Relaxed structures from a DFT study of self-trapped holes (a peroxide at charge +2) in amorphous In-Ga-Zn oxide (In:Ga:Zn = 3:1:1)

They can include metastable forms and reference structures, such as a clean host or a free molecule. Learned potentials proposed many of the starting structures, and made any amorphous part.

A periodic cell (Ga14In42O98Zn14, charge +2), relaxed in r2SCAN:
168
Lattice="12.9995 0 0 0 12.9995 0 0 0 12.9995" pbc="T T T"
O 5.067 5.583 0.037
Ga 8.04 11.077 0.019
O 12.479 2.316 0.156
O 2.413 2.424 0.164
In 0.809 4.008 0.376
O 8.101 6.665 0.432
In 1.695 11.329 0.421
In 9.104 4.563 0.62
O 8.635 9.408 0.601
O 8.974 12.442 0.661
O 9.747 2.557 0.754
Zn 3.841 1.214 0.898
In 12.713 8.896 0.864
In 5.674 3.882 1.067
Zn 6.877 8.59 1.085
O 3.576 10.409 1.083
O 11.337 10.77 1.095
Ga 5.227 11.29 1.121
O 2.421 4.882 1.321
O 0.223 6.933 1.411
O 10.888 7.936 1.574
O 0.955 0.013 1.718
Zn 4.857 6.705 1.694
O 3.085 7.728 1.83
O 4.841 12.895 1.836
In 11.446 2.368 1.948
O 0.874 10.214 2.049
O 6.552 10.422 2.046
O 7.466 4.315 2.051
O 12.454 4.407 2.058
Ga 1.799 6.402 2.118
Ga 11.581 6.217 2.232
O 4.547 2.537 2.266
In 9.883 9.712 2.337
Ga 9.036 0.062 2.358
O 9.901 5.377 2.41
In 12.329 11.87 2.619
O 10.841 0.453 2.656
O 6.378 7.52 2.69
O 7.744 1.235 2.945
O 4.734 5.167 2.914
In 8.206 6.487 2.898
In 2.773 9.638 2.995
In 3.065 3.858 3.116
O 8.99 11.439 3.444
In 5.595 1.031 3.475
In 1.824 0.482 3.647
O 1.463 2.59 3.662
In 8.036 3.241 3.677
O 9.092 8.27 3.727
O 1.573 5.616 3.791
O 11.204 2.955 3.933
O 11.51 10.208 3.922
O 11.806 6.692 4.046
In 7.064 10.81 4.037
In 0.013 4.05 4.142
O 2.451 11.466 4.086
O 4.355 9.462 4.423
Zn 5.923 8.198 4.461
O 1.509 8.762 4.504
O 3.695 0.88 4.594
O 7.532 5.347 4.631
O 0.075 12.614 4.553
O 6.171 2.852 4.726
O 5.881 12.318 4.665
In 5.41 5.007 4.874
In 10.81 8.338 4.964
Zn 10.311 11.394 4.999
In 0.566 6.96 5.113
Ga 10.517 1.965 5.292
O 3.51 4.08 5.348
In 0.783 10.579 5.344
O 8.813 2.579 5.468
In 4.044 11.71 5.475
O 6.929 9.449 5.553
O 5.081 6.952 5.754
O 10.318 0.155 5.87
In 3.367 8.416 5.999
O 0.197 4.824 6.139
In 3.311 2.148 6.21
O 9.897 9.845 6.178
Ga 6.98 2.385 6.353
Zn 8.123 5.478 6.44
O 11.928 2.231 6.47
O 12.264 8.047 6.514
In 12.751 0.286 6.635
O 2.027 6.971 6.584
O 2.553 10.296 6.585
O 1.864 0.654 6.703
Zn 8.223 9.013 6.843
O 12.477 11.209 6.858
O 9.965 5.698 7.048
O 7.369 0.728 7.08
In 2.621 5.052 7.102
Ga 9.124 0.303 7.302
O 5.156 2.165 7.252
Ga 12.128 3.879 7.298
O 7.33 3.932 7.383
O 10.3 4.34 7.522
O 7.672 7.159 7.547
O 4.552 11.906 7.511
O 4.579 5.229 7.904
In 5.636 6.987 7.944
O 2.316 3.127 7.976
In 10.919 10.415 8.015
In 0.079 7.213 8.234
O 4.058 8.401 8.198
In 5.63 0.452 8.397
O 9.395 11.845 8.375
Zn 5.512 3.727 8.513
In 3.283 10.508 8.513
O 9.608 1.527 8.645
O 9.379 9.027 8.634
O 12.755 0.586 8.785
In 1.957 1.046 8.767
O 1.626 5.888 8.879
In 9.512 6.88 8.877
In 8.686 3.37 9.015
O 12.477 3.657 9.073
O 1.132 8.699 9.281
Zn 2.679 7.516 9.409
O 1.994 11.949 9.403
Zn 11.486 1.822 9.526
O 11.511 6.597 9.463
O 6.661 2.748 9.713
O 3.994 0.923 9.794
O 6.756 12.477 9.839
In 1.437 4.06 9.89
O 8.816 5.212 9.918
O 11.812 10.613 9.93
Zn 0.13 11.986 9.885
O 6.691 9.502 10.066
Ga 8.514 9.42 10.222
In 8.842 12.837 10.167
O 5.848 6.417 10.294
O 4.198 10.603 10.484
O 1.55 1.997 10.622
O 3.516 4.29 10.639
Ga 5.957 11.089 10.682
O 10.432 2.996 10.755
In 11.429 4.883 10.757
Zn 0.051 9.149 10.769
Zn 3.31 12.308 10.816
O 8.787 7.729 10.898
Zn 5.499 8.277 10.964
O 3.495 7.369 11.153
O 10.689 0.245 11.27
In 3.587 2.341 11.334
O 8.973 10.895 11.276
Ga 4.357 5.724 11.356
Ga 6.868 2.465 11.514
O 0.388 4.807 11.54
In 7.549 5.977 11.452
O 8.249 1.304 11.553
O 11.572 8.984 12.043
In 11.135 11.26 12.015
O 0.192 12.083 11.984
Ga 9.977 1.772 12.112
O 7.427 4.05 12.321
O 1.375 9.388 12.404
In 0.924 1.005 12.539
O 5.322 2.287 12.527
O 10.524 5.647 12.471
O 6.263 11.322 12.513
O 2.882 12.873 12.553
In 9.928 7.689 12.697
In 3.277 8.63 12.846
O 5.369 8.446 12.875

A periodic cell (Ga14In42O98Zn14, charge +2), relaxed in HSE06:
168
Lattice="12.9995 0 0 0 12.9995 0 0 0 12.9995" pbc="T T T"
Ga 8.046 11.07 0.012
O 2.433 2.417 0.135
O 5.027 5.564 0.057
O 12.526 2.291 0.198
In 0.808 3.991 0.376
O 8.1 6.66 0.409
In 1.687 11.322 0.439
In 9.099 4.579 0.627
O 8.624 9.411 0.62
O 9.776 2.588 0.728
O 8.935 12.448 0.666
Zn 3.873 1.216 0.863
In 12.703 8.898 0.865
In 5.685 3.881 1.052
Zn 6.866 8.59 1.105
O 3.558 10.4 1.107
O 11.333 10.781 1.092
Ga 5.213 11.274 1.127
O 2.393 4.861 1.337
O 0.217 6.94 1.405
O 10.887 7.94 1.559
Zn 4.853 6.7 1.705
O 0.96 12.989 1.742
O 3.064 7.716 1.843
O 4.854 12.893 1.816
In 11.439 2.359 1.943
O 7.467 4.301 2.047
O 12.447 4.411 2.056
Ga 1.78 6.388 2.118
O 0.861 10.202 2.053
O 6.51 10.397 2.071
O 4.566 2.541 2.25
Ga 11.585 6.228 2.24
In 9.886 9.706 2.337
Ga 9.026 0.053 2.358
O 9.898 5.398 2.402
O 10.832 0.444 2.642
In 12.322 11.866 2.624
O 6.394 7.497 2.702
O 7.73 1.225 2.939
O 4.723 5.161 2.923
In 8.222 6.492 2.932
In 2.741 9.626 3.014
In 3.081 3.848 3.108
O 8.971 11.432 3.437
In 5.582 1.024 3.457
In 1.82 0.475 3.654
O 1.496 2.585 3.66
In 7.995 3.221 3.665
O 9.124 8.261 3.734
O 1.562 5.615 3.79
O 11.265 2.906 3.931
O 11.475 10.22 3.898
O 11.824 6.738 4.032
In 7.058 10.82 4.026
In 0.04 4.035 4.116
O 2.457 11.464 4.101
O 4.323 9.435 4.43
Zn 5.907 8.201 4.464
O 1.48 8.783 4.542
O 3.687 0.878 4.592
O 7.519 5.341 4.631
O 5.868 12.315 4.64
O 0.085 12.605 4.564
O 6.161 2.839 4.722
In 5.407 5.016 4.862
In 10.844 8.359 4.961
Zn 10.288 11.389 4.997
In 0.569 6.943 5.126
Ga 10.514 1.953 5.278
O 8.814 2.579 5.428
O 3.53 4.079 5.358
In 0.817 10.605 5.381
O 6.942 9.458 5.524
In 4.053 11.715 5.462
O 5.087 6.945 5.763
O 10.291 0.152 5.864
In 3.358 8.416 6.012
O 0.161 4.805 6.098
In 3.321 2.152 6.204
O 9.922 9.837 6.193
Ga 6.983 2.376 6.337
Zn 8.115 5.48 6.44
O 11.887 2.207 6.499
O 12.264 7.991 6.525
In 12.76 0.292 6.641
O 2.061 6.937 6.551
O 2.581 10.307 6.599
O 1.859 0.688 6.709
Zn 8.231 9.013 6.824
O 12.477 11.217 6.863
O 7.374 0.733 7.08
In 2.666 5.055 7.12
O 9.949 5.684 7.07
O 5.159 2.157 7.247
Ga 9.125 0.31 7.311
Ga 12.112 3.878 7.273
O 7.336 3.915 7.364
O 10.29 4.354 7.518
O 7.662 7.171 7.548
O 4.578 11.93 7.484
O 4.598 5.252 7.941
In 5.632 7.008 7.934
O 2.341 3.14 7.975
In 10.916 10.433 8.028
O 4.058 8.412 8.197
In 0.052 7.187 8.254
In 5.64 0.459 8.398
O 9.403 11.859 8.387
Zn 5.532 3.725 8.487
In 3.338 10.55 8.5
O 9.389 9.025 8.641
O 9.598 1.535 8.652
O 12.769 0.591 8.782
In 1.963 1.06 8.764
O 1.62 5.887 8.861
In 9.506 6.88 8.881
In 8.682 3.373 8.996
O 12.484 3.669 9.045
O 1.087 8.657 9.294
Zn 2.664 7.53 9.42
O 2.012 11.961 9.381
Zn 11.495 1.847 9.489
O 11.491 6.569 9.467
O 6.677 2.767 9.71
O 4.001 0.944 9.79
O 6.768 12.483 9.834
In 1.43 4.067 9.878
O 8.783 5.211 9.888
O 11.819 10.626 9.932
Zn 0.147 11.994 9.883
O 6.7 9.502 10.098
Ga 8.523 9.415 10.225
In 8.85 12.838 10.177
O 5.852 6.429 10.338
O 4.223 10.647 10.452
O 1.559 2.004 10.61
O 10.456 2.999 10.748
O 3.492 4.317 10.653
Ga 5.979 11.099 10.688
In 11.434 4.878 10.765
Zn 0.04 9.148 10.783
Zn 3.308 12.331 10.81
O 8.801 7.728 10.895
Zn 5.507 8.279 11.005
O 3.488 7.383 11.168
O 10.671 0.233 11.291
In 3.589 2.373 11.312
O 8.976 10.891 11.277
Ga 4.353 5.739 11.37
In 7.57 5.97 11.44
O 8.252 1.32 11.539
Ga 6.875 2.48 11.505
O 0.38 4.773 11.54
In 11.149 11.264 12.017
O 0.199 12.09 11.989
Ga 9.975 1.783 12.094
O 11.56 8.994 12.054
O 7.425 4.057 12.325
O 10.492 5.646 12.443
O 1.372 9.39 12.423
In 0.952 0.999 12.535
O 5.322 2.301 12.502
O 6.263 11.299 12.522
O 2.87 12.848 12.56
In 9.921 7.684 12.7
O 5.339 8.44 12.91
In 3.256 8.616 12.877

A periodic cell (Ga14In42O98Zn14, charge +1, net moment 1 μB), relaxed in HSE06:
168
Lattice="12.9995 0 0 0 12.9995 0 0 0 12.9995" pbc="T T T"
Ga 8.089 11.039 0.029
O 2.458 2.424 0.134
O 4.991 5.551 0.105
O 12.556 2.315 0.212
In 0.838 4.008 0.384
O 8.098 6.67 0.428
In 1.714 11.32 0.422
In 9.09 4.586 0.587
O 9.784 2.603 0.706
O 8.685 9.408 0.684
O 8.955 12.447 0.657
Zn 3.876 1.205 0.859
In 12.741 8.891 0.857
In 5.668 3.853 1.034
Zn 6.917 8.565 1.124
O 3.588 10.399 1.099
O 11.362 10.777 1.092
Ga 5.251 11.258 1.119
O 2.413 4.854 1.387
O 0.242 6.949 1.474
O 10.933 7.921 1.57
O 0.991 0.006 1.73
Zn 4.872 6.674 1.751
O 4.885 12.887 1.786
In 11.437 2.413 1.935
O 3.092 7.709 1.861
O 7.461 4.241 1.983
O 0.905 10.196 2.021
O 12.473 4.42 2.072
O 6.529 10.38 2.079
O 4.561 2.522 2.249
Ga 1.808 6.385 2.162
Ga 11.588 6.215 2.274
Ga 9.058 0.017 2.356
O 9.902 5.369 2.367
In 10.006 9.67 2.428
O 10.842 0.487 2.614
In 12.328 11.932 2.595
O 6.402 7.481 2.731
In 8.226 6.462 2.911
O 7.742 1.162 2.953
O 4.771 5.145 2.989
In 2.75 9.626 3.003
In 3.119 3.856 3.163
O 9.028 11.403 3.439
In 5.58 0.986 3.452
In 7.991 3.167 3.606
In 1.832 0.498 3.65
O 1.523 2.611 3.71
O 9.147 8.223 3.712
O 1.566 5.625 3.836
O 11.27 2.916 3.933
O 11.647 10.362 3.906
In 7.104 10.819 4.024
O 11.734 6.613 4.107
O 2.425 11.459 4.07
In 0.041 4.041 4.163
Zn 5.896 8.198 4.484
O 1.469 8.763 4.517
O 4.295 9.406 4.452
O 3.695 0.866 4.59
O 7.648 5.225 4.591
O 5.838 12.264 4.62
O 0.099 12.712 4.566
O 6.168 2.789 4.696
In 5.517 4.987 4.916
Zn 10.373 11.35 5.023
In 0.509 6.97 5.104
Ga 10.529 1.926 5.263
In 10.535 7.977 5.269
In 0.676 10.593 5.255
O 8.841 2.624 5.405
O 3.578 4.076 5.387
O 6.969 9.441 5.495
In 4.007 11.693 5.455
O 10.257 0.146 5.835
O 5.119 6.909 5.782
In 3.266 8.439 6.006
O 0.111 4.803 6.146
In 3.337 2.147 6.206
Zn 8.724 5.011 6.228
O 9.941 9.843 6.189
Ga 6.981 2.349 6.319
O 11.878 2.207 6.499
O 12.243 7.956 6.546
In 12.806 0.324 6.639
O 2.006 6.927 6.55
O 9.194 6.961 6.644
O 2.499 10.332 6.571
O 1.905 0.684 6.727
Zn 8.263 8.981 6.797
O 12.466 11.255 6.837
O 7.38 0.704 7.043
In 2.619 5.036 7.105
O 5.173 2.133 7.24
Ga 9.133 0.286 7.306
O 7.323 3.934 7.267
Ga 11.924 3.921 7.275
O 10.152 4.393 7.429
O 4.559 11.907 7.471
In 5.497 6.982 7.923
O 2.345 3.133 7.991
O 4.546 5.211 7.969
In 10.95 10.452 8.029
O 7.43 7.644 8.063
In 0.12 7.175 8.231
O 3.97 8.419 8.175
In 5.647 0.424 8.373
Zn 5.581 3.726 8.45
O 9.405 11.846 8.393
In 3.282 10.548 8.481
O 9.59 1.505 8.655
In 9.599 6.883 8.742
O 9.563 9.037 8.724
O 12.788 0.615 8.783
In 1.983 1.069 8.775
In 8.761 3.423 8.88
O 1.657 5.884 8.886
O 12.443 3.693 9.032
O 1.102 8.671 9.293
O 11.533 6.529 9.391
O 2.016 11.975 9.402
Zn 11.487 1.861 9.464
Zn 2.66 7.533 9.481
O 6.751 2.792 9.652
O 4.023 0.951 9.785
O 8.809 5.274 9.778
O 6.777 12.478 9.822
In 1.409 4.06 9.872
Zn 0.154 12.042 9.913
O 11.853 10.66 9.954
O 6.751 9.499 10.134
Ga 8.583 9.403 10.221
In 8.859 12.84 10.177
O 5.847 6.407 10.373
O 4.246 10.655 10.422
O 1.566 2.008 10.618
O 10.439 3.008 10.735
O 3.468 4.328 10.69
In 11.431 4.883 10.74
Ga 6.004 11.087 10.687
Zn 0.047 9.172 10.774
Zn 3.348 12.333 10.804
O 8.835 7.734 10.927
Zn 5.589 8.255 11.042
O 3.504 7.377 11.199
O 10.685 0.243 11.289
In 3.603 2.381 11.306
O 9.008 10.887 11.293
Ga 6.912 2.514 11.447
Ga 4.366 5.729 11.401
In 7.647 5.995 11.37
O 0.375 4.775 11.546
O 8.243 1.304 11.553
In 11.157 11.268 12.024
O 0.212 12.107 12.01
Ga 9.966 1.787 12.078
O 11.59 8.984 12.06
O 7.46 4.097 12.246
O 10.466 5.662 12.397
O 1.408 9.385 12.408
In 0.967 1.011 12.547
O 5.359 2.325 12.462
O 6.303 11.281 12.522
O 2.891 12.853 12.55
In 9.926 7.706 12.727
O 5.376 8.442 12.931
In 3.292 8.611 12.892
